Relaxed structures: Ga2AlSb3

A uniaxial stress strained Ga2AlSb3 along [100]. Positive strain is tensile. Indices refer to the conventional cell of the ordered crystal (I-4m2). On the cubic axes of the simpler crystal in which Al and Ga aren't told apart, [100] is of the type <110>. The atoms and the rest of the lattice relaxed, so that the only stress is the imposed one.

Ga2AlSb3 (I-4m2), relaxed in r2SCAN (VASP):
{"group": "I-4m2", "cell": {"a": 4.355, "c": 18.411}, "sites": [["Al", "2a", 0, 0, 0], ["Ga", "4e", 0, 0, 0.3329], ["Sb", "2c", 0, 0.5, 0.25], ["Sb", "4f", 0, 0.5, 0.5839]]}

Ga2AlSb3 (I-4m2), relaxed in OFR2 (VASP):
{"group": "I-4m2", "cell": {"a": 4.328, "c": 18.287}, "sites": [["Al", "2a", 0, 0, 0], ["Ga", "4e", 0, 0, 0.3327], ["Sb", "2c", 0, 0.5, 0.25], ["Sb", "4f", 0, 0.5, 0.5843]]}

Ga2AlSb3 (I-4m2), +1.2% uniaxial strain along [100], relaxed in r2SCAN (VASP):
{"group": "Imm2", "cell": {"a": 4.353, "b": 4.407, "c": 18.315}, "sites": [["Al", "2b", 0, 0.5, 0.0003], ["Ga", "2b", 0, 0.5, 0.3332], ["Ga", "2b", 0, 0.5, 0.6674], ["Sb", "2a", 0, 0, 0.0836], ["Sb", "2a", 0, 0, 0.4158], ["Sb", "2a", 0, 0, 0.7497]]}

Ga2AlSb3 (I-4m2), +1.2% uniaxial strain along [100], relaxed in PBEsol (VASP):
{"group": "Imm2", "cell": {"a": 4.342, "b": 4.395, "c": 18.233}, "sites": [["Al", "2b", 0, 0.5, 0.0003], ["Ga", "2b", 0, 0.5, 0.3331], ["Ga", "2b", 0, 0.5, 0.6676], ["Sb", "2a", 0, 0, 0.0838], ["Sb", "2a", 0, 0, 0.4155], ["Sb", "2a", 0, 0, 0.7497]]}

Ga2AlSb3 (I-4m2), +1.2% uniaxial strain along [100], relaxed in OFR2 (VASP):
{"group": "Imm2", "cell": {"a": 4.327, "b": 4.38, "c": 18.189}, "sites": [["Al", "2b", 0, 0.5, 0.0003], ["Ga", "2b", 0, 0.5, 0.333], ["Ga", "2b", 0, 0.5, 0.6676], ["Sb", "2a", 0, 0, 0.084], ["Sb", "2a", 0, 0, 0.4154], ["Sb", "2a", 0, 0, 0.7497]]}

Ga2AlSb3 (I-4m2), +2.4% uniaxial strain along [100], relaxed in r2SCAN (VASP):
{"group": "Imm2", "cell": {"a": 4.352, "b": 4.459, "c": 18.216}, "sites": [["Al", "2a", 0, 0, 0.0006], ["Ga", "2a", 0, 0, 0.3334], ["Ga", "2a", 0, 0, 0.6677], ["Sb", "2b", 0, 0.5, 0.0833], ["Sb", "2b", 0, 0.5, 0.4155], ["Sb", "2b", 0, 0.5, 0.7495]]}

Ga2AlSb3 (I-4m2), +2.4% uniaxial strain along [100], relaxed in PBEsol (VASP):
{"group": "Imm2", "cell": {"a": 4.341, "b": 4.448, "c": 18.128}, "sites": [["Al", "2a", 0, 0, 0.0006], ["Ga", "2a", 0, 0, 0.3334], ["Ga", "2a", 0, 0, 0.6678], ["Sb", "2b", 0, 0.5, 0.0835], ["Sb", "2b", 0, 0.5, 0.4152], ["Sb", "2b", 0, 0.5, 0.7494]]}

Ga2AlSb3 (I-4m2), +2.4% uniaxial strain along [100], relaxed in OFR2 (VASP):
{"group": "Imm2", "cell": {"a": 4.326, "b": 4.432, "c": 18.085}, "sites": [["Al", "2a", 0, 0, 0.0006], ["Ga", "2a", 0, 0, 0.3333], ["Ga", "2a", 0, 0, 0.6679], ["Sb", "2b", 0, 0.5, 0.0836], ["Sb", "2b", 0, 0.5, 0.4152], ["Sb", "2b", 0, 0.5, 0.7495]]}

Ga2AlSb3 (I-4m2), +3.6% uniaxial strain along [100], relaxed in r2SCAN (VASP):
{"group": "Imm2", "cell": {"a": 4.351, "b": 4.512, "c": 18.114}, "sites": [["Al", "2a", 0, 0, 0.0009], ["Ga", "2a", 0, 0, 0.3337], ["Ga", "2a", 0, 0, 0.668], ["Sb", "2b", 0, 0.5, 0.0829], ["Sb", "2b", 0, 0.5, 0.4153], ["Sb", "2b", 0, 0.5, 0.7492]]}

Ga2AlSb3 (I-4m2), +3.6% uniaxial strain along [100], relaxed in PBEsol (VASP):
{"group": "Imm2", "cell": {"a": 4.34, "b": 4.5, "c": 18.02}, "sites": [["Al", "2a", 0, 0, 0.0009], ["Ga", "2a", 0, 0, 0.3337], ["Ga", "2a", 0, 0, 0.6681], ["Sb", "2b", 0, 0.5, 0.0831], ["Sb", "2b", 0, 0.5, 0.415], ["Sb", "2b", 0, 0.5, 0.7492]]}

Ga2AlSb3 (I-4m2), +3.6% uniaxial strain along [100], relaxed in OFR2 (VASP):
{"group": "Imm2", "cell": {"a": 4.324, "b": 4.484, "c": 17.975}, "sites": [["Al", "2b", 0, 0.5, 0.0009], ["Ga", "2b", 0, 0.5, 0.3336], ["Ga", "2b", 0, 0.5, 0.6681], ["Sb", "2a", 0, 0, 0.0833], ["Sb", "2a", 0, 0, 0.4149], ["Sb", "2a", 0, 0, 0.7492]]}

Ga2AlSb3 (I-4m2), +3.6% uniaxial strain along [100], other dimensions held, relaxed in r2SCAN (VASP):
{"group": "Imm2", "cell": {"a": 4.355, "b": 4.512, "c": 18.411}, "sites": [["Al", "2a", 0, 0, 0.0008], ["Ga", "2a", 0, 0, 0.3336], ["Ga", "2a", 0, 0, 0.6678], ["Sb", "2b", 0, 0.5, 0.083], ["Sb", "2b", 0, 0.5, 0.4154], ["Sb", "2b", 0, 0.5, 0.7493]]}

Ga2AlSb3 (I-4m2), +3.6% uniaxial strain along [100], other dimensions held, relaxed in PBEsol (VASP):
{"group": "Imm2", "cell": {"a": 4.343, "b": 4.5, "c": 18.336}, "sites": [["Al", "2a", 0, 0, 0.0009], ["Ga", "2a", 0, 0, 0.3336], ["Ga", "2a", 0, 0, 0.668], ["Sb", "2b", 0, 0.5, 0.0832], ["Sb", "2b", 0, 0.5, 0.4151], ["Sb", "2b", 0, 0.5, 0.7492]]}

Ga2AlSb3 (I-4m2), +3.6% uniaxial strain along [100], other dimensions held, relaxed in OFR2 (VASP):
{"group": "Imm2", "cell": {"a": 4.328, "b": 4.484, "c": 18.288}, "sites": [["Al", "2a", 0, 0, 0.0008], ["Ga", "2a", 0, 0, 0.3335], ["Ga", "2a", 0, 0, 0.668], ["Sb", "2b", 0, 0.5, 0.0834], ["Sb", "2b", 0, 0.5, 0.415], ["Sb", "2b", 0, 0.5, 0.7493]]}
